Relaxed structures: K2CdTiO4

In K2CdTiO4, every K atom was replaced by Rb or Cs. Each began in the structure of K2CdTiO4, and the atoms and the lattice relaxed within its symmetry.

K2CdTiO4 (I-4), relaxed in LDA (VASP):
{"group": "I-4", "cell": {"a": 5.79, "c": 7.847}, "sites": [["Cd", "2b", 0, 0, 0.5], ["K", "2a", 0, 0, 0], ["K", "2d", 0, 0.5, 0.75], ["O", "8g", 0.1584, 0.2858, 0.3723], ["Ti", "2c", 0, 0.5, 0.25]]}

K2CdTiO4 (I-4), relaxed in vdW-DF3-opt2 (Quantum ESPRESSO):
{"group": "I-4", "cell": {"a": 5.901, "c": 7.929}, "sites": [["Cd", "2b", 0, 0, 0.5], ["K", "2a", 0, 0, 0], ["K", "2d", 0, 0.5, 0.75], ["O", "8g", 0.1544, 0.2877, 0.3729], ["Ti", "2c", 0, 0.5, 0.25]]}

K2CdTiO4 (I-4), relaxed in r2SCAN+D3(BJ) (our DFT code):
{"group": "I-4", "cell": {"a": 5.932, "c": 7.677}, "sites": [["Cd", "2b", 0, 0, 0.5], ["K", "2a", 0, 0, 0], ["K", "2d", 0, 0.5, 0.75], ["O", "8g", 0.1528, 0.2896, 0.3764], ["Ti", "2c", 0, 0.5, 0.25]]}

K2CdTiO4 (I-4), relaxed in AM05 (SIESTA):
{"group": "I-4", "cell": {"a": 5.807, "c": 8.409}, "sites": [["Cd", "2b", 0, 0, 0.5], ["K", "2a", 0, 0, 0], ["K", "2d", 0, 0.5, 0.75], ["O", "8g", 0.1531, 0.2836, 0.3673], ["Ti", "2c", 0, 0.5, 0.25]]}

Rb2CdTiO4 (I-4), relaxed in PBEsol (our DFT code):
{"group": "I-4", "cell": {"a": 6.01, "c": 8.134}, "sites": [["Cd", "2b", 0, 0, 0.5], ["O", "8g", 0.1348, 0.2841, 0.3716], ["Rb", "2a", 0, 0, 0], ["Rb", "2d", 0, 0.5, 0.75], ["Ti", "2c", 0, 0.5, 0.25]]}

Rb2CdTiO4 (I-4), relaxed in LDA (VASP):
{"group": "I-4", "cell": {"a": 5.994, "c": 7.794}, "sites": [["Cd", "2b", 0, 0, 0.5], ["O", "8g", 0.1392, 0.2861, 0.3753], ["Rb", "2a", 0, 0, 0], ["Rb", "2d", 0, 0.5, 0.75], ["Ti", "2c", 0, 0.5, 0.25]]}

Rb2CdTiO4 (I-4), relaxed in vdW-DF3-opt2 (Quantum ESPRESSO):
{"group": "I-4", "cell": {"a": 6.094, "c": 7.952}, "sites": [["Cd", "2b", 0, 0, 0.5], ["O", "8g", 0.1351, 0.2868, 0.3745], ["Rb", "2a", 0, 0, 0], ["Rb", "2d", 0, 0.5, 0.75], ["Ti", "2c", 0, 0.5, 0.25]]}

Rb2CdTiO4 (I-4), relaxed in r2SCAN+D3(BJ) (our DFT code):
{"group": "I-4", "cell": {"a": 6.092, "c": 7.853}, "sites": [["Cd", "2b", 0, 0, 0.5], ["O", "8g", 0.1335, 0.2871, 0.3756], ["Rb", "2a", 0, 0, 0], ["Rb", "2d", 0, 0.5, 0.75], ["Ti", "2c", 0, 0.5, 0.25]]}

Rb2CdTiO4 (I-4), relaxed in HSE06 (our DFT code):
{"group": "I-4", "cell": {"a": 6.005, "c": 8.423}, "sites": [["Cd", "2b", 0, 0, 0.5], ["O", "8g", 0.1292, 0.2828, 0.3684], ["Rb", "2a", 0, 0, 0], ["Rb", "2d", 0, 0.5, 0.75], ["Ti", "2c", 0, 0.5, 0.25]]}

Rb2CdTiO4 (I-4), relaxed in AM05 (SIESTA):
{"group": "I-4", "cell": {"a": 6.038, "c": 8.252}, "sites": [["Cd", "2b", 0, 0, 0.5], ["O", "8g", 0.1341, 0.2841, 0.3703], ["Rb", "2a", 0, 0, 0], ["Rb", "2d", 0, 0.5, 0.75], ["Ti", "2c", 0, 0.5, 0.25]]}

Cs2CdTiO4 (I-4), relaxed in PBEsol (our DFT code):
{"group": "I-4", "cell": {"a": 6.181, "c": 8.295}, "sites": [["Cd", "2b", 0, 0, 0.5], ["Cs", "2a", 0, 0, 0], ["Cs", "2d", 0, 0.5, 0.75], ["O", "8g", 0.113, 0.2821, 0.3713], ["Ti", "2c", 0, 0.5, 0.25]]}

Cs2CdTiO4 (I-4), relaxed in LDA (VASP):
{"group": "I-4", "cell": {"a": 6.151, "c": 8.048}, "sites": [["Cd", "2b", 0, 0, 0.5], ["Cs", "2a", 0, 0, 0], ["Cs", "2d", 0, 0.5, 0.75], ["O", "8g", 0.1172, 0.2832, 0.3737], ["Ti", "2c", 0, 0.5, 0.25]]}

Cs2CdTiO4 (I-4), relaxed in vdW-DF3-opt2 (Quantum ESPRESSO):
{"group": "I-4", "cell": {"a": 6.245, "c": 8.217}, "sites": [["Cd", "2b", 0, 0, 0.5], ["Cs", "2a", 0, 0, 0], ["Cs", "2d", 0, 0.5, 0.75], ["O", "8g", 0.1133, 0.2837, 0.3726], ["Ti", "2c", 0, 0.5, 0.25]]}

Cs2CdTiO4 (I-4), relaxed in r2SCAN+D3(BJ) (our DFT code):
{"group": "I-4", "cell": {"a": 6.242, "c": 8.213}, "sites": [["Cd", "2b", 0, 0, 0.5], ["Cs", "2a", 0, 0, 0], ["Cs", "2d", 0, 0.5, 0.75], ["O", "8g", 0.1097, 0.2832, 0.3726], ["Ti", "2c", 0, 0.5, 0.25]]}

Cs2CdTiO4 (I-4), relaxed in AM05 (SIESTA):
{"group": "I-4", "cell": {"a": 6.208, "c": 8.394}, "sites": [["Cd", "2b", 0, 0, 0.5], ["Cs", "2a", 0, 0, 0], ["Cs", "2d", 0, 0.5, 0.75], ["O", "8g", 0.1132, 0.2823, 0.3701], ["Ti", "2c", 0, 0.5, 0.25]]}

Rb2CdTiO4 (I-4), held on the lattice of K2CdTiO4, relaxed in r2SCAN (our DFT code):
{"group": "I-4", "cell": {"a": 5.907, "c": 7.942}, "sites": [["Cd", "2b", 0, 0, 0.5], ["O", "8g", 0.1425, 0.2838, 0.372], ["Rb", "2a", 0, 0, 0], ["Rb", "2d", 0, 0.5, 0.75], ["Ti", "2c", 0, 0.5, 0.25]]}

Rb2CdTiO4 (I-4), held on the lattice of K2CdTiO4, relaxed in PBEsol (our DFT code):
{"group": "I-4", "cell": {"a": 5.787, "c": 8.278}, "sites": [["Cd", "2b", 0, 0, 0.5], ["O", "8g", 0.1446, 0.2801, 0.3678], ["Rb", "2a", 0, 0, 0], ["Rb", "2d", 0, 0.5, 0.75], ["Ti", "2c", 0, 0.5, 0.25]]}

Rb2CdTiO4 (I-4), held on the lattice of K2CdTiO4, relaxed in LDA (VASP):
{"group": "I-4", "cell": {"a": 5.789, "c": 7.85}, "sites": [["Cd", "2b", 0, 0, 0.5], ["O", "8g", 0.1495, 0.2822, 0.3712], ["Rb", "2a", 0, 0, 0], ["Rb", "2d", 0, 0.5, 0.75], ["Ti", "2c", 0, 0.5, 0.25]]}

Rb2CdTiO4 (I-4), held on the lattice of K2CdTiO4, relaxed in vdW-DF3-opt2 (Quantum ESPRESSO):
{"group": "I-4", "cell": {"a": 5.902, "c": 7.923}, "sites": [["Cd", "2b", 0, 0, 0.5], ["O", "8g", 0.1453, 0.284, 0.372], ["Rb", "2a", 0, 0, 0], ["Rb", "2d", 0, 0.5, 0.75], ["Ti", "2c", 0, 0.5, 0.25]]}

Rb2CdTiO4 (I-4), held on the lattice of K2CdTiO4, relaxed in r2SCAN+D3(BJ) (our DFT code):
{"group": "I-4", "cell": {"a": 5.931, "c": 7.68}, "sites": [["Cd", "2b", 0, 0, 0.5], ["O", "8g", 0.1442, 0.2855, 0.3748], ["Rb", "2a", 0, 0, 0], ["Rb", "2d", 0, 0.5, 0.75], ["Ti", "2c", 0, 0.5, 0.25]]}

Rb2CdTiO4 (I-4), held on the lattice of K2CdTiO4, relaxed in HSE06 (our DFT code) (doubtful: it relaxed to a cell whose proportions differ from the given one's by over 8%):
{"group": "I-4", "cell": {"a": 5.778, "c": 8.545}, "sites": [["Cd", "2b", 0, 0, 0.5], ["O", "8g", 0.1393, 0.2793, 0.3656], ["Rb", "2a", 0, 0, 0], ["Rb", "2d", 0, 0.5, 0.75], ["Ti", "2c", 0, 0.5, 0.25]]}

Rb2CdTiO4 (I-4), held on the lattice of K2CdTiO4, relaxed in AM05 (SIESTA):
{"group": "I-4", "cell": {"a": 5.808, "c": 8.407}, "sites": [["Cd", "2b", 0, 0, 0.5], ["O", "8g", 0.1438, 0.2801, 0.3666], ["Rb", "2a", 0, 0, 0], ["Rb", "2d", 0, 0.5, 0.75], ["Ti", "2c", 0, 0.5, 0.25]]}
